Relaxed surfaces of SrCa2LaMnFeNb2O12 (Cc)

Miller indices refer to the conventional cell with roughly a = 11.2 Å, b = 11.2 Å, c = 8.0 Å, beta = 90.0°. A slab's termination, or an adsorbate's site, needn't be the most stable one. Unless it was free, the lattice is the bulk crystal's, which may come from another functional.

A (100) slab (8 Ca, 4 Fe, 4 La, 4 Mn, 8 Nb, 48 O and 4 Sr atoms, net moment 0.1 μB), relaxed in r2SCAN with the first 34 atoms held:
80
Lattice="7.8947 0 0 0 11.2031 0 0 0 26.9571" pbc="T T F"
O 0.187 2.42 11.477
O 4.134 8.783 11.477
Sr 3.933 5.546 11.767
Sr 7.881 5.658 11.767
Nb 2.041 2.84 11.911
Mn 6.036 2.763 11.949
Mn 2.088 8.44 11.949
Nb 5.989 8.363 11.911
Ca 0.135 0.088 12.194
O 3.969 2.887 12.156
O 0.022 8.316 12.156
Ca 4.083 11.116 12.194
O 1.857 4.476 12.913
O 5.805 6.727 12.913
O 6.021 1.064 13.005
O 2.073 10.139 13.005
O 1.86 1.698 13.479
O 5.807 9.505 13.479
O 6.602 4.073 13.574
O 2.655 7.13 13.574
O 4.151 5.058 14.598
O 0.203 6.146 14.598
O 3.99 0.082 14.68
Fe 5.959 0.079 14.685
O 0.042 11.121 14.68
Fe 2.011 11.124 14.685
La 3.806 2.568 14.801
Nb 6.02 5.493 14.761
Nb 2.073 5.71 14.761
La 7.753 8.635 14.801
Ca 0.13 2.57 14.851
Ca 4.077 8.633 14.851
O 1.823 3.983 15.573
O 5.77 7.22 15.573
O 6.102 4.15 7.877
O 2.524 1.638 8.042
O 6.25 9.529 8.123
O 1.957 9.578 8.562
Ca 4.181 3.253 8.76
O 5.768 1.658 9.038
La 7.745 3.046 9.014
Nb 2.272 0.206 9.121
Fe 6.021 5.55 9.095
O 0.197 5.694 9.131
O 3.978 5.81 9.07
Ca 0.182 8.131 9.076
La 3.974 8.336 9.082
O 0.207 0.404 9.176
Nb 6.215 11.022 9.209
Fe 2.079 5.672 9.295
O 4.159 10.77 9.408
O 2.181 3.781 10.141
O 6.09 7.394 10.145
O 2.054 7.324 10.312
O 6.034 4.308 10.629
O 2.316 0.88 10.892
O 6.403 10.24 10.905
O 5.954 1.8 15.809
O 1.996 9.475 15.812
O 2.367 6.653 16.324
O 2.162 1.359 16.357
O 6.411 4.57 16.361
O 6.031 9.915 16.39
O 4.108 3.241 17.343
O 0.045 8.195 17.258
Sr 0.074 0.042 17.424
Nb 6.004 2.71 17.44
Mn 1.995 3.037 17.421
Mn 5.928 8.202 17.42
Sr 3.983 11.087 17.436
O 0.057 2.68 17.529
O 4.004 8.519 17.479
Nb 2.035 8.509 17.711
Ca 0.161 5.926 18.032
Ca 3.718 5.83 18.132
O 1.89 4.462 18.429
O 5.888 6.686 18.399
O 5.816 1.237 18.487
O 1.921 10.143 18.544
O 1.975 7.169 18.952

A (010) slab (8 Ca, 4 Fe, 4 La, 4 Mn, 8 Nb, 48 O and 4 Sr atoms), relaxed in r2SCAN with the first 28 atoms held:
80
Lattice="7.8947 0 0 -0.0557 11.3171 0 0 0 26.7312" pbc="T T F"
O 6.03 9.826 11.611
O 5.798 3.887 11.747
O 1.86 7.451 11.668
O 2.683 1.887 11.837
O 2.046 10.198 12.097
O 5.833 1.226 12.24
O 2.47 4.693 12.324
O 6.021 6.977 12.301
O 0.231 2.912 12.822
Sr 0.014 0.08 13.31
Nb 2.101 3.075 13.257
Ca 0.135 6.166 13.278
O 3.99 8.652 13.284
Fe 5.959 8.656 13.287
Sr 3.961 0.08 13.422
O 0.042 8.652 13.447
Fe 2.011 8.656 13.445
Nb 6.048 3.075 13.474
Ca 4.083 6.166 13.453
O 4.179 2.912 13.91
O 6.417 4.693 14.407
O 2.073 6.977 14.43
O 1.885 1.226 14.491
O 5.994 10.198 14.634
O 6.63 1.887 14.894
O 1.851 3.887 14.984
O 5.807 7.451 15.063
O 2.083 9.826 15.12
O 4.79 8.062 7.25
O 0.315 3.373 7.624
Sr 3.993 5.864 7.986
Nb 6.28 8.737 8.004
Fe 1.947 2.949 8.114
Ca 3.754 11.217 8.245
O 5.935 10.446 8.624
O 2.735 1.571 8.988
O 2.031 7.027 9.011
O 5.735 4.833 9.23
O 2.463 4.344 9.387
O 5.719 1.754 9.463
O 6.751 7.767 9.451
O 2.075 10.139 9.455
La 7.457 3.35 9.738
Ca 4.065 3.078 10.448
Nb 1.954 5.939 10.448
O 4.098 11.164 10.536
Mn 2.172 0.315 10.563
Nb 6.067 0.308 10.614
O 4.076 6.357 10.585
O 0.105 0.353 10.664
Mn 5.94 5.933 10.718
O 0.093 5.532 10.814
La 3.796 8.793 10.81
Ca 0.339 9.071 10.806
O 4.041 5.532 15.917
La 7.743 8.793 15.921
Ca 4.286 9.071 15.925
Mn 1.993 5.932 16.013
Nb 2.119 0.308 16.117
O 4.052 0.354 16.067
O 0.129 6.357 16.146
Mn 6.119 0.315 16.168
O 0.151 11.164 16.195
Ca 0.117 3.078 16.283
Nb 5.901 5.939 16.283
La 3.509 3.349 16.993
O 1.771 1.753 17.268
O 6.411 4.344 17.345
O 2.804 7.766 17.279
O 6.022 10.14 17.276
O 1.788 4.833 17.502
O 6.682 1.571 17.742
O 5.98 7.028 17.719
O 1.989 10.446 18.105
Ca 7.703 11.218 18.486
Fe 5.894 2.95 18.617
Sr 0.046 5.864 18.745
Nb 2.334 8.737 18.727
O 4.262 3.372 19.107
O 0.842 8.062 19.48

A (100) slab (8 Ca, 4 Fe, 4 La, 4 Mn, 8 Nb, 48 O and 4 Sr atoms), relaxed in r2SCAN with the first 34 atoms held:
80
Lattice="7.8947 0 0 0 11.2031 0 0 0 26.8619" pbc="T T F"
O 0.187 2.42 11.381
O 4.134 8.783 11.381
Sr 3.933 5.546 11.672
Sr 7.881 5.658 11.672
Nb 2.041 2.84 11.816
Nb 5.989 8.363 11.816
Mn 6.036 2.763 11.854
Mn 2.088 8.44 11.854
Ca 0.135 0.088 12.098
O 3.969 2.887 12.061
O 0.022 8.316 12.061
Ca 4.083 11.116 12.098
O 1.857 4.476 12.818
O 5.805 6.727 12.818
O 6.021 1.064 12.91
O 2.073 10.139 12.91
O 1.86 1.698 13.383
O 5.807 9.505 13.383
O 6.602 4.073 13.479
O 2.655 7.13 13.479
O 4.151 5.058 14.503
O 0.203 6.146 14.503
O 3.99 0.082 14.585
Fe 5.959 0.079 14.589
O 0.042 11.121 14.585
Fe 2.011 11.124 14.589
La 3.806 2.568 14.706
Nb 6.02 5.493 14.666
Nb 2.073 5.71 14.666
La 7.753 8.635 14.706
Ca 0.13 2.57 14.755
Ca 4.077 8.633 14.755
O 1.823 3.983 15.478
O 5.77 7.22 15.478
O 2.423 1.656 7.917
O 6.371 9.546 7.918
O 5.918 1.65 8.441
O 1.97 9.553 8.442
O 0.091 5.516 8.938
O 4.039 5.687 8.938
Nb 2.231 0.19 8.979
La 0.012 2.89 9.029
Ca 4.12 3.005 9.023
Ca 0.173 8.197 9.023
La 3.959 8.313 9.029
Nb 6.178 11.013 8.978
Fe 2.048 5.619 9.149
Fe 5.996 5.583 9.148
O 0.246 0.393 9.158
O 4.193 10.81 9.157
O 2.139 3.763 9.976
O 6.086 7.439 9.977
O 5.988 3.943 10.14
O 2.041 7.26 10.14
O 2.438 0.96 10.688
O 6.385 10.244 10.688
O 5.912 1.753 15.59
O 1.965 9.45 15.59
O 2.107 1.278 16.104
O 6.055 9.925 16.104
O 6.395 4.541 16.164
O 2.448 6.662 16.164
O 3.991 3.036 17.122
O 0.043 8.166 17.122
O 0.05 2.549 17.233
O 3.998 8.654 17.233
Mn 1.945 2.949 17.274
Mn 5.892 8.254 17.274
Sr 0.009 0.044 17.355
Sr 3.956 11.16 17.356
Nb 5.985 2.787 17.587
Nb 2.038 8.416 17.587
O 1.832 4.351 18.319
Ca 3.841 5.506 18.254
Ca 7.788 5.698 18.253
O 5.779 6.852 18.319
O 5.846 1.128 18.376
O 1.898 10.075 18.375
O 6.023 4.097 18.833
O 2.076 7.106 18.833

A (110) slab (8 Ca, 4 Fe, 4 La, 4 Mn, 8 Nb, 48 O and 4 Sr atoms, net moment 0.9 μB), relaxed in r2SCAN with the first 36 atoms held:
80
Lattice="7.8947 0 0 -0.0279 7.9622 0 0 0 31.6424" pbc="T T F"
La 3.806 0.16 12.131
Ca 0.107 4.524 12.06
Ca 0.13 0.197 12.165
Ca 4.055 4.401 12.184
O 4.106 2.25 13.338
O 2.046 4.29 13.45
O 6.03 0.336 13.451
O 3.962 6.287 13.813
Fe 5.931 6.288 13.818
Mn 2.06 2.345 13.913
Nb 5.961 2.263 13.941
O 0.014 6.172 13.929
Fe 1.983 6.177 13.931
O 2.046 0.258 14.057
O -0.006 2.405 14.147
O 5.779 4.181 14.233
Sr 3.905 0.179 15.842
Sr 7.853 0.258 15.763
O 5.777 1.825 15.809
Ca 4.049 4.542 15.818
La 7.725 4.508 15.782
O 2.055 5.83 15.944
O 5.966 6.435 15.861
O 2.627 2.578 15.988
O 5.743 4.062 17.331
O 1.829 0.241 17.409
O 0.176 2.613 17.408
Nb 2.045 2.422 17.832
O 0.131 5.736 17.859
Nb 1.985 6.34 17.867
Mn 5.98 6.313 17.948
Nb 5.992 2.27 17.986
O 3.913 6.547 18.006
O 6.574 0.427 18.16
O 4.123 1.848 18.181
O 2.414 4.229 18.308
O 2.14 2.708 8.018
O 2.115 5.626 7.96
La 0.305 4.119 8.115
Ca 3.811 4.172 8.42
O 5.931 3.486 8.56
O 2.32 0.184 9.571
O 0.004 2.048 9.579
O 7.849 6.052 9.572
Nb 1.977 6.29 9.767
Nb 2.023 2.132 9.897
Nb 6.007 2.21 10.054
O 3.919 5.819 10.069
Mn 5.917 6.32 10.062
O 3.999 2.505 10.2
O 1.663 4.138 10.21
O 5.773 0.367 10.357
O 1.755 1.727 11.748
O 1.769 6.565 11.73
O 6.349 2.835 11.782
O 6.037 5.815 11.935
O 1.841 1.75 19.639
O 6.309 2.718 19.751
O 5.918 6.051 19.759
O 1.861 6.756 19.775
La 4.001 0.204 20.081
Ca 7.85 0.312 20.161
Ca 7.774 4.61 20.235
Ca 4.07 4.466 20.317
O 1.94 4.392 21.396
O 5.889 0.411 21.53
O 4.061 2.318 21.469
Mn 1.988 2.389 21.651
Fe 1.936 6.271 21.711
O 3.932 6.369 21.736
O 0.009 6.472 21.776
O 7.885 2.14 21.891
O 5.98 4.318 21.885
Nb 5.972 2.43 22.07
Fe 5.955 6.246 22.107
O 2.088 0.267 22.429
Sr 4.155 0.176 23.637
Sr 7.803 0.262 23.569
O 5.829 1.955 23.834
O 5.956 6.73 23.872

A (310) slab (12 Ca, 6 Fe, 6 La, 6 Mn, 12 Nb, 72 O and 6 Sr atoms, net moment 0.5 μB), relaxed in r2SCAN with the first 43 atoms held:
120
Lattice="7.8947 0 0 -0.0279 17.7318 0 0 0 26.3523" pbc="T T F"
O 1.795 13.936 11.204
O 0.159 0.53 11.395
O 5.777 5.07 11.382
O 3.962 9.953 11.602
Fe 5.931 9.952 11.607
Mn 6.008 1.005 11.733
Nb 2.013 1.066 11.673
O 0.014 9.798 11.654
Fe 1.983 9.802 11.658
O 6.362 14.74 11.784
O 3.941 1.189 11.89
O 2.627 5.662 11.88
O 1.829 2.936 12.101
O 6.002 11.913 12.181
Ca 4.049 7.494 12.61
La 7.725 7.48 12.563
O 2.018 11.571 12.689
Ca 0.08 16.279 12.819
O 6.574 2.765 12.855
O 4.078 13.674 12.94
Ca 4.027 16.113 12.875
O 0.176 5.056 13.165
O 2.055 8.587 13.301
O 5.965 17.464 13.277
O 1.832 0.484 13.523
O 4.123 4.025 13.512
Nb 5.992 4.49 13.527
Nb 2.045 4.695 13.458
O 5.966 9.166 13.498
Nb 5.933 13.415 13.485
Mn 2.033 13.5 13.497
O 5.743 6.385 13.746
O 7.861 13.448 13.733
O 2.018 15.447 13.956
Sr 3.878 10.698 14.248
Sr 7.825 10.805 14.212
Ca 0.102 1.748 14.545
La 3.778 1.731 14.499
O 5.751 14.997 14.607
O 2.414 6.096 14.695
O 1.795 3.318 14.779
O 0.131 7.644 14.97
O 5.749 12.184 14.957
O 7.356 1.883 7.593
O 0.284 11.09 7.563
O 4.111 2.329 7.777
O 3.555 10.89 7.866
Fe 5.886 2.78 8.207
Mn 6.344 11.581 8.202
Nb 1.957 11.737 8.176
Fe 2.539 3.059 8.401
O 6.159 7.676 8.426
O 2.216 13.545 8.518
O 2.262 16.592 8.474
O 6.129 4.598 8.764
La 0.087 0.224 8.869
Ca 4.028 0.381 8.999
O 5.805 16.696 9.098
O 6.308 13.322 9.157
O 1.938 4.55 9.281
Ca 4.214 8.889 9.288
Ca 7.822 8.886 9.37
Nb 5.906 6.297 9.643
O 3.996 6.446 9.583
O 2.065 1.552 9.686
O 6.002 10.433 9.689
Nb 2.246 15.312 9.841
O 0.169 15.506 9.768
O 5.909 1.884 9.94
Mn 2.045 6.366 9.924
Nb 6.19 15.032 9.9
O 1.761 11.211 9.95
O 4.145 14.81 10.129
O 0.076 6.454 10.23
O 2.069 8.296 10.162
Sr 7.815 3.817 10.635
Sr 3.957 3.733 10.811
La 3.764 12.426 10.946
O 5.82 7.932 11.071
Ca 0.184 12.368 11.18
O 2.427 16.733 11.165
Mn 5.942 7.929 15.143
Fe 5.879 17.062 15.147
Fe 1.934 16.873 15.24
O -0.021 17.027 15.18
O 3.888 17.038 15.232
O 6.354 4.131 15.332
Nb 1.979 8.067 15.258
O 3.949 8.437 15.412
O 2.517 12.692 15.372
O 1.555 9.903 15.736
O 5.822 1.302 15.763
La 7.658 14.759 16.293
O 2.071 1.037 16.446
Ca 3.608 14.516 16.355
O 3.896 3.015 16.673
Ca 3.7 5.329 16.705
O -0.002 12.022 16.673
Mn 1.875 2.921 16.849
Ca 7.647 5.573 16.76
O 4.098 11.093 16.763
O 1.757 15.889 16.937
O 7.867 2.645 17.016
Nb 5.911 11.841 17.002
Nb 2.022 11.773 17.053
O 6.078 16.331 17.09
Nb 5.892 2.883 17.183
O 2.081 7.586 17.153
O 6.152 7.709 17.162
O 1.746 4.639 17.377
Sr 4.114 0.048 17.602
Sr 7.846 0.251 17.609
O 5.607 13.503 17.588
La 4.154 8.965 17.742
Ca 0.186 9.071 17.702
O 5.795 4.612 17.852
O 2.397 13.235 17.989
O 6.21 10.418 18.184
O 2.04 10.325 18.308
O 5.754 1.602 18.507
